Relaxed structures: amorphous Al49Hf39La12 oxide

A learned potential made each cell by melting and quenching, and DFT then relaxed it at 0 K.

A cell of the glass, with its volume free (Al18Hf14La4O61), relaxed in r2SCAN+rVV10:
97
Lattice="10.5172 0 0 0 10.5172 0 0 0 10.5172" pbc="T T T"
O 3.438 1.619 0.033
Hf 7.175 2.748 0.111
Al 4.34 7.434 0.282
Al 1.356 9.227 0.284
Al 1.732 1.511 0.372
O 7.893 9.808 0.383
O 9.096 1.94 0.54
O 7.947 6.904 0.533
Hf 4.388 10.341 0.657
La 3.879 4.261 0.845
O 5.495 8.646 0.802
O 5.836 1.36 0.863
O 9.714 4.666 1.067
O 3.453 6.457 1.396
Al 7.119 8.37 1.439
O 0.043 9.572 1.493
O 2.525 9.953 1.498
O 6.744 4.125 1.57
O 0.496 6.762 1.847
Hf 8.917 0.308 1.888
Al 7.616 5.643 1.876
O 1.053 1.476 1.97
O 3.813 2.716 2.542
O 1.893 4.644 2.512
O 6.473 6.874 2.485
Al 0.029 5.068 2.721
O 7.974 9.163 2.738
O 7.606 1.563 2.837
Al 1.121 10.325 2.816
O 4.69 10.458 2.762
Hf 5.546 1.688 2.899
Hf 2.307 6.76 3.123
O 8.829 5.633 3.156
Hf 1.865 2.757 3.346
O 3.98 7.951 3.467
O 1.63 8.734 3.645
O 10.068 0.204 3.72
O 10.495 3.46 3.651
Al 3.422 9.596 3.765
La 9.555 7.964 3.91
O 2.245 0.666 4.043
Hf 5.474 6.721 4.225
La 8.226 3.39 4.255
O 0.639 6.088 4.412
O 5.816 2.71 4.543
O 3.568 5.694 4.476
O 6.738 5.299 4.92
O 2.702 2.924 5.224
O 4.037 10.079 5.343
O 6.18 8.034 5.385
Al 9.821 0.406 5.458
Al 2.999 4.612 5.716
O 9.194 9.349 5.823
O 8.766 1.69 5.944
Hf 2.784 0.947 6.094
Al 0.046 5.788 6.124
O 8.891 6.795 6.053
Al 5.459 3.139 6.159
O 0.743 0.693 6.487
O 9.281 4.474 6.504
Al 7.634 5.474 6.453
O 1.548 4.885 6.691
O 4.804 1.608 6.817
O 6.968 3.647 6.842
O 4.401 4.429 6.79
O 0.653 7.38 7.043
La 5.275 9.159 7.045
Hf 9.351 8.239 7.479
O 2.662 9.752 7.482
Hf 8.544 2.765 7.64
O 3.888 7.116 7.564
O 6.522 6.085 7.713
O 2.581 2.073 8
Al 4.768 5.634 8.186
Hf 2.247 8.017 8.172
Al 0.457 0.732 8.271
O 9.542 10.15 8.409
O 10.428 2.436 8.494
Hf 1.69 3.891 8.479
O 7.321 8.704 8.465
O 7.408 1.387 8.806
Hf 4.523 1.808 8.811
O 8.875 6.749 8.797
O 3.283 4.897 9.104
Al 7.135 6.936 9.187
Al 7.921 10.248 9.215
O 5.021 10.467 9.196
O 0.298 5.06 9.287
O 8.396 3.84 9.434
O 5.514 3.376 9.546
O 0.681 7.986 9.691
O 1.202 0.233 9.8
O 5.414 6.454 9.802
O 3.127 8.519 10.056
Al 10.006 3.425 10.299
O 1.323 3.147 10.464
Hf 10.061 6.437 10.474

A cell of the glass, with its volume free (Al17Hf14La5O61), relaxed in r2SCAN+rVV10:
97
Lattice="10.4532 0 0 0 10.4532 0 0 0 10.4532" pbc="T T T"
O 6.09 2.448 0.03
Al 5.543 4.187 0.011
O 4.991 6.239 0.02
O 9.421 5.855 0.2
O 8.864 8.573 0.19
Al 0.715 0.574 0.439
O 1.782 1.958 0.388
O 3.816 3.739 0.592
O 1.969 5.754 0.583
La 0.256 3.848 0.718
O 2.731 8.371 0.704
O 8.509 3.124 0.779
O 5.357 9.019 0.816
O 4.038 0.725 0.964
Hf 7.314 9.506 1.024
Al 8.965 7.069 1.405
O 6.146 4.666 1.65
Al 3.548 2.309 1.68
O 7.177 7.427 1.686
O 0.267 7.58 1.775
Al 5.742 6.383 1.852
O 7.511 0.883 1.999
O 0.718 0.115 2.096
Hf 7.004 2.904 2.131
Hf 2.31 6.612 2.341
Hf 3.825 9.424 2.255
O 4.211 7.096 2.373
O 2.111 2.585 2.733
O 5.044 2.31 2.758
Al 0.605 8.96 2.758
O 0.492 4.818 3.01
O 8.264 9.255 3.04
O 8.895 6.412 3.155
O 2.219 8.419 3.282
O 3.187 0.456 3.621
Al 8.195 0.475 3.601
O 8.15 3.677 3.58
O 5.305 9.293 3.625
O 3.036 5.131 3.689
Al 1.793 3.912 3.773
O 6.153 6.287 3.832
Al 9.372 4.91 3.854
Hf 1.117 1.052 4.124
Hf 7.634 7.687 4.11
O 9.534 1.397 4.224
O 0.107 9.523 4.289
Hf 4.833 1.308 4.566
O 6.9 1.01 4.707
Hf 4.738 5.351 4.893
O 1.116 2.935 5.041
O 5.355 3.331 5.123
Al 5.017 8.676 5.265
O 9.413 4.907 5.643
O 4.107 7.213 5.65
O 9.149 7.751 5.631
O 6.662 8.354 5.752
O 1.53 0.201 5.92
La 8.084 2.709 5.909
Hf 0.661 8.756 6.031
O 1.124 6.728 6.13
O 4.625 10.157 6.075
O 3.626 1.937 6.168
O 3.245 4.923 6.503
O 5.889 5.171 6.601
Al 9.52 6.377 6.658
Al 2.811 6.824 6.862
La 0.996 4.041 7.064
Hf 4.791 3.314 7.173
O 2.44 8.659 7.176
Hf 3.099 0.234 7.299
O 8.833 1.082 7.663
O 6.568 2.536 7.713
O 10.074 9.249 7.68
La 7.641 9.263 7.651
O 8.053 6.469 7.828
O 1.396 1.603 8.065
O 10.364 5.953 8.192
Al 10.402 0.482 8.427
Hf 6.108 6.033 8.351
O 5.872 7.981 8.54
O 9.288 3.633 8.582
O 4.009 1.909 8.703
O 3.078 6.677 8.703
O 4.677 4.507 8.843
O 4.192 9.998 8.955
O 1.993 4.036 9.137
Al 8.82 5.305 9.064
Al 2.435 2.364 9.311
Hf 7.971 2.218 9.398
O 7.122 4.77 9.547
O 1.113 9.977 9.578
O 6.858 0.207 9.714
La 0.732 7.704 9.714
Hf 4.229 8.183 9.777
Al 5.082 0.889 9.919
Al 3.226 5.157 9.867
O 9.725 1.168 10.034

A cell of the glass, with its volume free (Al18Hf14La4O61), relaxed in r2SCAN+rVV10:
97
Lattice="10.6095 0 0 0 10.6095 0 0 0 10.6095" pbc="T T T"
Al 0.563 2.953 0.125
O 1.89 7.23 0.087
Hf 3.591 6.374 0.387
O 7.503 6.337 0.493
O 10.176 1.512 0.614
O 2.096 2.038 0.627
O 7.268 9.15 0.638
O 8.48 3.748 0.671
O 2.957 4.457 0.69
O 5.147 0.513 0.754
Hf 4.102 2.549 0.796
O 5.048 7.727 0.896
O 5.77 3.586 1.137
Hf 9.534 5.511 1.124
Hf 1.273 0.416 1.44
O 0.323 9.196 1.58
O 0.264 3.655 1.815
O 7.753 1.25 1.894
Hf 6.754 7.576 2.072
Al 6.27 0.366 2.179
O 0.472 6.096 2.36
O 8.808 7.177 2.432
Hf 9.306 2.362 2.456
Hf 1.989 4.557 2.545
O 3.175 6.234 2.548
O 3.467 2.945 2.736
O 2.603 0.312 3.043
O 0.073 0.95 3.011
O 6.243 9.399 3.007
Hf 10.513 7.91 3.117
O 8.548 4.018 3.339
O 5.49 1.395 3.353
O 6.514 6.213 3.446
La 6.105 3.762 3.573
Al 3.794 1.476 3.822
O 2.025 8.2 4.058
O 9.175 9.387 4.125
Al 3.311 6.883 4.25
Al 10.159 0.219 4.51
O 1.64 4.28 4.484
Al 2.433 9.849 4.53
O 4.445 5.306 4.635
O 4.791 7.821 4.592
Al 5.441 9.43 4.583
O 9.277 1.652 4.929
O 10.381 7.125 4.93
O 4.048 10.45 4.976
La 9.119 5.273 5.211
Al 5.872 6.405 5.185
O 3.871 2.438 5.3
O 0.925 10.156 5.376
Al 8.169 8.915 5.55
O 6.836 4.879 5.669
O 6.688 9.889 5.726
Hf 3.17 4.246 5.757
O 7.491 7.299 5.908
O 2.628 6.436 5.973
O 7.129 2.47 6.426
Hf 0.869 7.932 6.4
Al 8.853 2.135 6.548
O 9.457 8.919 6.73
La 5.318 1.06 6.948
O 2.746 8.711 6.899
O 9.658 3.693 6.974
O 5.234 6.823 6.951
O 4.846 4.03 7.247
Al 6.649 3.997 7.277
O 0.207 6.343 7.442
O 2.247 3.76 7.53
Al 3.607 7.234 7.473
Al 6.839 6.949 7.617
O 9.209 0.962 7.799
O 2.999 0.722 7.913
Al 9.813 9.975 8.028
Hf 0.427 4.527 8.179
O 7.373 5.391 8.244
O 0.815 9.188 8.258
Al 2.397 2.21 8.533
Al 2.585 9.724 8.477
Al 3.994 4.524 8.705
O 3.036 6.019 8.678
O 6.203 0.131 8.862
O 6.865 3.02 8.941
O 6.927 8.071 8.936
O 0.769 2.52 9.024
O 3.976 8.635 8.988
O 3.813 2.86 9.397
O 9.262 9.518 9.625
O 5.056 5.343 9.887
La 8.017 1.215 10.009
O 0.069 4.659 10.133
Al 8.22 8.087 10.145
Hf 5.51 9.342 10.074
Hf 6.863 4.551 10.25
Hf 0.569 8.521 10.286
O 1.959 10.09 10.284
O 9.7 7.116 10.405

A cell of the glass, with its volume free (Al18Hf15La4O63), relaxed in r2SCAN+rVV10:
100
Lattice="10.7387 0 0 0 10.7387 0 0 0 10.7387" pbc="T T T"
O 2.332 9.752 0.021
O 5.992 0.67 0.427
O 3.183 1.562 0.425
O 9.703 2.313 0.376
O 9.027 4.914 0.379
O 4.576 8.969 0.529
O 3.459 4.336 0.625
Al 10.731 7.251 0.809
O 0.783 5.694 0.927
Al 9.42 0.683 0.971
Al 2.818 8.272 0.978
O 9.104 7.546 1.364
Hf 10.461 3.96 1.54
Hf 7.669 5.937 1.633
O 6.642 7.966 1.557
O 1.181 8.157 1.765
O 8.103 0.032 1.908
O 0.116 0.176 1.897
O 1.312 2.777 1.969
Hf 3.324 2.834 1.968
Al 6.418 0.886 2.185
Al 5.173 8.735 2.166
O 5.339 2.452 2.333
O 3.764 7.722 2.432
O 7.571 3.994 2.504
Hf 8.064 8.854 2.738
Al 0.517 9.395 2.731
O 5.812 5.744 2.863
O 9.819 2.417 3.048
O 5.79 10.125 2.982
O 10.144 5.113 3.119
Al 5.799 3.992 3.17
Hf 0.787 1.403 3.506
O 3.844 4.271 3.562
O 8.007 6.883 3.591
O 9.882 8.869 3.658
O 7.279 1.608 3.844
Al 8.358 3.048 3.786
O 1.621 10.224 3.781
O 2.666 2.014 3.912
Hf 3.746 6.351 3.973
Al 6.752 6.147 4.578
O 2.434 7.579 4.71
O 7.578 9.179 4.724
O 6.515 4.29 4.831
Al 10.335 4.942 4.798
O 5.273 7.078 4.929
Al 2.026 9.181 5.175
O 9.119 3.679 5.311
Hf 7.308 0.364 5.446
Hf 2.928 3.362 5.433
O 0.846 3.798 5.413
O 10.717 1.166 5.509
Hf 9.198 8.16 5.598
O 10.279 6.345 5.827
O 3.186 5.331 5.879
O 0.406 9.097 5.891
O 4.733 2.581 6.032
O 3.254 10.049 6.046
O 7.603 6.718 6.097
Al 10.359 2.741 6.267
Al 6.332 3.302 6.312
O 5.757 10.699 6.537
O 7.443 1.977 6.642
O 8.799 10.273 6.645
Al 10.548 10.539 6.663
La 5.093 8.468 6.774
O 2.338 2.165 6.959
Hf 3.895 0.915 7.113
Al 2.725 6.004 7.436
O 6.348 4.48 7.579
Al 7.322 5.924 7.64
Al 10.257 6.376 7.627
O 3.007 7.742 7.658
O 9.516 7.971 7.694
O 10.134 2.482 7.98
O 8.938 5.345 8.242
O 1.1 5.943 8.204
O 0.356 10.099 8.295
O 6.18 7.039 8.363
O 2.878 10.667 8.629
O 3.48 4.967 8.659
O 4.927 1.551 8.805
La 7.208 0.607 8.897
Hf 1.898 8.783 9.014
O 5.405 9.553 8.981
Al 9.617 9.115 9.192
Hf 9.244 3.671 9.47
O 7.493 2.841 9.553
La 1.025 1.364 9.719
La 5.378 3.946 9.714
O 7.91 8.896 9.668
O 0.673 3.734 10.032
O 0.107 8.07 9.958
O 9.555 -0.001 10.092
Hf 6.251 8.009 10.106
Hf 2.086 5.202 10.158
Hf 4.243 0.077 10.277
O 2.621 7.211 10.314
O 6.469 5.939 10.735

A cell of the glass, with its volume free (Al19Hf14La5O64), relaxed in r2SCAN+rVV10:
102
Lattice="10.6924 0 0 0 10.6924 0 0 0 10.6924" pbc="T T T"
Hf 8.293 1.121 0.048
O 9.327 3.08 0.054
O 4.86 9.598 0.091
O 7.443 4.82 0.189
O 4.425 7.022 0.193
O 6.863 7.758 0.176
O 10.633 5.812 0.305
O 4.92 4.01 0.373
O 3.504 1.407 0.469
Al 5.069 0.534 0.643
Hf 0.3 3.877 0.699
O 10.291 8.504 0.707
Al 10.508 10.23 0.768
O 2.384 3.761 0.937
Hf 3.494 5.413 1.079
Al 5.42 8.233 1.249
La 8.599 6.79 1.274
O 1.491 10.372 1.312
Al 2.191 1.245 1.666
O 7.47 2.323 1.697
O 9.22 0.179 1.807
Hf 6.308 3.973 1.799
O 0.693 2.133 1.866
O 1.948 6.508 2.134
O 5.899 0.167 2.173
Hf 1.895 8.605 2.216
O 3.855 8.66 2.21
O 4.741 5.227 2.602
O 6.193 7.892 2.845
O 0.078 4.341 2.854
Al 6.838 1.401 3.027
O 7.515 5.161 2.966
O 3.018 1.069 3.199
Al 0.884 5.821 3.347
O 0.046 9.049 3.274
O 5.475 2.511 3.393
O 9.932 6.544 3.549
Al 0.344 2.626 3.586
Al 9.526 10.573 3.559
La 4.805 9.773 4.034
O 0.277 0.857 4.138
Al 3.82 2.361 4.193
O 2.393 9.405 4.226
O 8.017 0.966 4.262
O 1.945 3.04 4.382
Al 9.822 8.067 4.389
Hf 8.887 4.873 4.504
La 5.755 6.349 4.474
O 8.574 9.261 4.509
O 9.562 2.965 4.56
Al 1.93 0.391 4.706
O 1.946 5.96 4.736
O 4.18 3.871 5.172
Al 2.478 4.42 5.314
O 3.648 1.122 5.549
O 7.339 3.834 5.589
O 7.955 6.403 5.577
O 4.463 7.98 5.702
O 10.188 5.088 6.041
O 10.366 7.874 6.01
O 6.266 9.848 6.037
Hf 8.554 1.986 6.073
Al 7.993 9.611 6.164
La 1.898 8.258 6.37
O 1.596 0.07 6.47
Hf 5.65 3.538 6.606
O 9.149 0.143 6.756
O 6.613 1.722 6.843
O 2.195 4.428 7.042
Al 5.218 8.882 7.032
O 10.315 2.361 7.185
O 4.9 5.373 7.157
Hf 9.21 6.711 7.241
Al 3.23 0.826 7.312
O 8.01 8.401 7.428
Hf 0.198 4.215 7.76
O 3.874 9.88 7.811
Al 3.28 5.542 7.868
Hf 0.199 0.429 8.066
O 4.424 2.196 8.113
O 0.468 6.326 8.12
O 3.109 7.24 8.138
O 8.998 4.799 8.336
O 6.487 3.755 8.535
O 0.65 9.156 8.461
O 2.078 1.341 8.602
Al 6.32 1.912 8.623
O 5.73 8.174 8.571
O 8.128 2.037 8.899
O 8.944 7.33 9.344
Al 7.525 8.543 9.263
La 5.875 5.824 9.417
O 1.083 3.537 9.494
Al 8.193 3.769 9.511
O 3.405 4.922 9.47
Hf 3.682 8.585 9.539
Hf 3.041 2.882 9.731
Hf 0.344 7.529 9.766
O 7.861 10.1 9.902
O 10.286 0.541 10.027
O 6.126 1.394 10.277
O 2.1 8.158 10.671

A cell of the glass, with its volume free (Al18Hf15La4O63), relaxed in r2SCAN+rVV10:
100
Lattice="10.7216 0 0 0 10.7216 0 0 0 10.7216" pbc="T T T"
Hf 4.979 1.755 0.143
O 6.096 8.359 0.075
Hf 10.51 3.716 0.174
O 1.831 4.263 0.643
O 8.568 7.293 0.631
O 0.756 9.807 0.56
O 3.376 0.665 0.67
O 0.369 1.788 0.763
O 8.72 3.817 0.926
Hf 10.538 7.923 0.879
Al 7.592 0.156 0.984
O 4.172 5.74 1.041
Al 2.65 9.751 1.002
O 10.433 5.74 1.133
O 5.921 0.659 1.636
O 4.723 3.133 1.657
O 1.527 7.376 1.685
O 3.948 8.613 1.681
Hf 8.385 5.625 1.844
O 8.76 1.012 2.002
Hf 10.597 0.288 2.142
O 6.573 4.982 2.056
La 2.462 2.34 2.155
Hf 1.382 5.516 2.435
O 7.255 9.556 2.366
O 0.414 3.702 2.645
Al 4.818 4.901 2.561
O 9.899 9.115 2.612
O 1.986 10.332 2.634
La 7.061 2.741 2.917
Al 5.901 10.413 3.095
O 3.04 4.625 3.23
Al 4.16 7.948 3.277
Al 8.322 8.68 3.403
O 8.531 6.956 3.509
O 5.083 6.527 3.561
O 8.86 4.474 3.661
O 0.601 1.32 3.79
O 4.991 9.276 4.082
O 0.427 6.069 4.2
O 2.649 8.03 4.164
Al 2.027 9.66 4.231
O 5.864 1.023 4.271
O 3.333 2.073 4.302
O 5.341 4.211 4.311
Hf 10.25 3.102 4.372
O 8.67 1.962 4.518
O 7.537 9.074 5.005
Al 5.681 5.868 5.148
Hf 9.218 5.859 5.144
Al 1.772 1.525 5.211
O 0.675 9.167 5.313
O 2.763 0.019 5.401
Al 4.413 0.923 5.387
Hf 3.559 3.888 5.378
O 1.461 3.3 5.482
Hf 1.439 7.168 5.588
O 2.915 5.83 5.662
Al 5.841 8.916 5.652
O 7.365 5.789 5.869
La 8.19 0.416 6.083
O 9.864 4.122 6.14
O 5.27 7.359 6.189
O 0.413 1.248 6.402
O 5.369 10.466 6.437
O 3.99 2.21 6.629
O 5.11 4.882 6.718
O 10.413 6.73 6.685
Al 0.457 10.199 6.737
O 2.296 7.579 7.431
Hf 0.688 3.464 7.53
O 9.608 10.069 7.492
O 2.673 4.214 7.581
Hf 3.691 6.096 7.631
O 7.161 1.491 7.809
Hf 6.78 5.609 7.874
Al 5.863 0.277 8.074
O 1.45 9.965 8.139
Al 3.438 2.455 8.34
Al 10.138 6.483 8.444
O 6.742 9.531 8.375
O 8.37 6.785 8.546
O 1.674 2.16 8.679
O 4.574 1.072 8.934
O 7.199 4.075 8.877
O 0.045 4.882 8.914
O 5.371 6.597 8.881
Al 1.784 8.442 8.884
Al 7.816 2.484 9.133
O 9.621 2.582 9.179
La 10.643 0.45 9.442
O 2.992 6.162 9.544
O 0.222 7.715 9.491
Hf 7.67 8.428 9.706
O 4.05 3.373 9.778
O 2.959 8.81 10.126
O 7.061 1.558 10.467
Al 3.29 4.749 10.555
O 8.665 9.945 10.581
Hf 4.378 7.459 10.685
